Relaxed structures from a DFT study of the aqueous equilibrium [Ge(C4H4O6)(OH)3(H2O)]⁻ ⇌ [Ge(C4H3O6)(OH)3]²⁻ + H2O + H⁺; ligand, in any protonation state: L-tartrate

They can include metastable forms and fragments. Learned potentials proposed many of the starting structures.

A dissolved species (4 C, 1 Ge, 6 H and 9 O atoms, charge -2, singlet), relaxed in B3LYP-D4 in a continuum of water:
20
pbc="F F F"
Ge -1.739 0.243 0.557
O -1.381 -1.01 -1.026
C -0.168 -1.446 -1.074
O 0.264 -2.222 -1.932
C 0.735 -0.909 0.042
O -0.016 -0.158 0.966
C 1.87 -0.063 -0.562
O 1.344 0.981 -1.362
C 2.761 0.52 0.561
O 3.376 -0.291 1.295
O 2.789 1.778 0.639
H 1.187 -1.78 0.547
H 2.496 -0.728 -1.181
O -2.163 1.535 -0.631
O -3.087 -0.86 1.037
O -1.844 1.31 2.04
H 1.621 1.8 -0.902
H -2.117 1.189 -1.536
H -2.735 1.677 2.138
H -3.194 -1.567 0.382

A dissolved species (4 C, 1 Ge, 8 H and 10 O atoms, charge -2, singlet), relaxed in B3LYP-D4 in a continuum of water:
23
pbc="F F F"
Ge -1.72 0.794 -0.035
O -1.177 -0.778 1.081
C 0.07 -0.801 1.408
O 0.583 -1.673 2.118
C 0.896 0.368 0.856
O 0.118 1.159 0.004
C 2.206 -0.091 0.162
O 3.267 -0.143 1.099
C 2.115 -1.439 -0.587
O 1.155 -1.618 -1.389
O 3.033 -2.263 -0.36
H 1.22 0.951 1.74
H 2.418 0.679 -0.601
O -3.342 -0.079 -0.149
O -2.053 2.096 -1.304
O -2.198 1.825 1.422
O -1.147 -0.472 -1.742
H 3.7 -1.005 0.932
H -3.915 0.429 -0.742
H -1.779 1.775 -2.175
H -1.448 2.376 1.689
H -1.768 -1.212 -1.828
H -0.235 -0.88 -1.599

A dissolved species (4 C, 1 Ge, 6 H and 9 O atoms, charge -2, singlet), relaxed in B3LYP-D4 in a continuum of water:
20
pbc="F F F"
Ge 1.302 0.181 1.235
O 1.682 -1.119 -0.273
C 0.959 -0.927 -1.323
O 1.03 -1.601 -2.355
C -0.038 0.231 -1.193
O 0.16 0.911 0.025
C -1.478 -0.302 -1.296
O -1.706 -1.31 -0.326
C -2.492 0.852 -1.119
O -3.253 0.764 -0.117
O -2.478 1.772 -1.973
H 0.139 0.915 -2.039
H -1.612 -0.721 -2.307
O 0.8 1.457 2.461
O 3.068 0.565 1.153
O 0.853 -1.226 2.275
H 0.994 -2.059 1.798
H 3.272 1.276 1.781
H -2.388 -0.928 0.263
H 1.185 1.269 3.33

A dissolved species (4 C, 1 Ge, 6 H and 9 O atoms, charge -2, singlet), relaxed in B3LYP-D4 in a continuum of water:
20
pbc="F F F"
Ge -0.538 -1.48 0.894
O 0.308 -0.018 2.013
C 0.29 1.145 1.454
O 0.73 2.176 1.971
C -0.332 1.156 0.053
O -0.868 -0.11 -0.254
C 0.716 1.579 -0.991
O 1.852 0.735 -0.931
C 0.1 1.549 -2.41
O 0.623 0.733 -3.216
O -0.858 2.326 -2.644
H -1.136 1.912 0.058
H 1.011 2.619 -0.77
O -1.377 -2.636 -0.264
O -1.629 -1.836 2.29
O 1.085 -2.277 0.948
H 1.863 0.283 -1.799
H -1.516 -3.499 0.153
H -1.393 -1.284 3.053
H 1.07 -3.071 0.391

A dissolved species with 12 outer waters (4 C, 1 Ge, 30 H and 21 O atoms, charge -2, singlet), relaxed in B3LYP-D4 in a continuum of water:
56
pbc="F F F"
Ge 1.651 -0.349 0.992
O 1.826 -1.908 -0.291
C 1.054 -1.842 -1.319
O 1.006 -2.687 -2.219
C 0.166 -0.596 -1.341
O 0.492 0.254 -0.27
C -1.324 -0.988 -1.286
O -1.617 -1.741 -0.122
C -2.183 0.289 -1.324
O -2.803 0.579 -0.265
O -2.185 0.952 -2.392
H 0.347 -0.084 -2.301
H -1.555 -1.591 -2.178
O 1.31 1.165 2.019
O 3.413 -0.075 0.722
O 1.263 -1.518 2.299
H 0.824 -2.344 1.973
H 3.685 0.797 1.082
H -2.104 -1.139 0.474
H 1.347 0.935 2.971
O -0.173 -3.629 1.309
H -0.723 -3.024 0.76
H -0.786 -4.007 1.957
O -2.38 4.13 1.84
H -1.751 4.676 1.344
H -1.938 3.245 1.93
O 1.147 -0.093 4.607
H 1.162 -0.791 3.909
H 1.979 -0.206 5.09
O 5.233 -2.006 1.399
H 5.333 -1.976 2.362
H 4.582 -1.29 1.19
O 3.451 -4.01 0.597
H 2.762 -3.363 0.337
H 4.179 -3.424 0.905
O -3.496 3.352 -2.536
H -3.004 2.493 -2.531
H -3.846 3.392 -1.616
O 3.64 2.579 1.747
H 4.065 2.655 2.614
H 2.725 2.258 1.938
O -5.537 3.127 -4.343
H -4.805 3.229 -3.682
H -5.728 4.029 -4.639
O -4.244 2.929 0.108
H -3.65 3.437 0.706
H -3.77 2.074 -0.023
O 3.136 -4.555 -2.186
H 3.418 -4.479 -1.251
H 2.381 -3.928 -2.237
O -1.435 1.597 2.029
H -1.812 1.175 1.231
H -0.46 1.46 1.966
O -1.104 0.045 -4.744
H -1.677 0.436 -5.42
H -1.484 0.356 -3.886

A dissolved species with 12 outer waters (4 C, 1 Ge, 32 H and 22 O atoms, charge -2, singlet), relaxed in B3LYP-D4 in a continuum of water:
59
pbc="F F F"
Ge 0.685 0.433 0.587
O -0.821 0.367 1.88
C -1.905 -0.192 1.441
O -2.918 -0.35 2.119
C -1.822 -0.664 -0.016
O -0.55 -0.4 -0.542
C -2.925 -0.018 -0.872
O -2.755 1.393 -0.939
C -2.937 -0.605 -2.298
O -3.121 -1.835 -2.433
O -2.764 0.229 -3.235
H -2.018 -1.75 0.007
H -3.898 -0.255 -0.41
O 1.425 -1.149 1.181
O 1.465 1.583 1.838
O 1.941 0.711 -0.72
O -0.336 2.267 -0.127
H -2.732 1.592 -1.9
H 2.262 -1.007 1.681
H 2.278 1.943 1.449
H 1.691 1.383 -1.388
H -1.252 2.024 -0.426
H -0.439 2.912 0.614
O 2.59 -2.605 -0.835
H 2.162 -2.08 -0.11
H 3.412 -2.129 -1.026
O -4.152 -3.443 -0.469
H -4.7 -4.071 -0.962
H -3.767 -2.85 -1.162
O 0.986 2.549 -2.657
H 0.581 1.808 -3.173
H 0.365 2.713 -1.923
O 2.321 0.723 4.233
H 2.632 1.483 4.747
H 1.981 1.098 3.376
O 0.469 -1.881 -2.551
H 0.028 -1.385 -1.817
H 1.302 -2.181 -2.127
O -0.308 -0.207 4.599
H 0.626 0.089 4.653
H -0.586 0.108 3.714
O -0.048 0.414 -4.051
H -1.001 0.414 -3.827
H 0.285 -0.401 -3.607
O 3.897 -0.814 2.465
H 3.541 -0.244 3.177
H 4.176 -0.198 1.746
O -0.181 3.706 2.212
H 0.462 2.958 2.281
H -0.907 3.469 2.81
O 4.464 0.713 0.217
H 4.741 1.631 0.351
H 3.549 0.768 -0.17
O -2.997 -0.687 -5.824
H -2.104 -0.979 -6.061
H -2.914 -0.392 -4.884
O 0.091 -2.637 3.081
H -0.089 -1.928 3.732
H 0.537 -2.148 2.349
